Relaxed structures: LiLaCdP2

Hydrostatic pressure was applied to LiLaCdP2. The atoms and the lattice relaxed at each pressure.

LiLaCdP2 (Pmmm), at 2.5 GPa, relaxed in PBEsol (VASP):
{"group": "Pmmm", "cell": {"a": 3.939, "b": 4.047, "c": 5.814}, "sites": [["Cd", "1a", 0, 0, 0], ["La", "1d", 0.5, 0, 0.5], ["Li", "1f", 0.5, 0.5, 0], ["P", "2r", 0, 0.5, 0.3007]]}

LiLaCdP2 (Pmmm), at 5 GPa, relaxed in PBEsol (VASP):
{"group": "Pmmm", "cell": {"a": 3.897, "b": 4.019, "c": 5.75}, "sites": [["Cd", "1a", 0, 0, 0], ["La", "1d", 0.5, 0, 0.5], ["Li", "1f", 0.5, 0.5, 0], ["P", "2r", 0, 0.5, 0.2997]]}

LiLaCdP2 (Pmmm), at 10 GPa, relaxed in PBEsol (VASP):
{"group": "Pmmm", "cell": {"a": 3.822, "b": 3.976, "c": 5.645}, "sites": [["Cd", "1a", 0, 0, 0], ["La", "1d", 0.5, 0, 0.5], ["Li", "1f", 0.5, 0.5, 0], ["P", "2r", 0, 0.5, 0.2983]]}
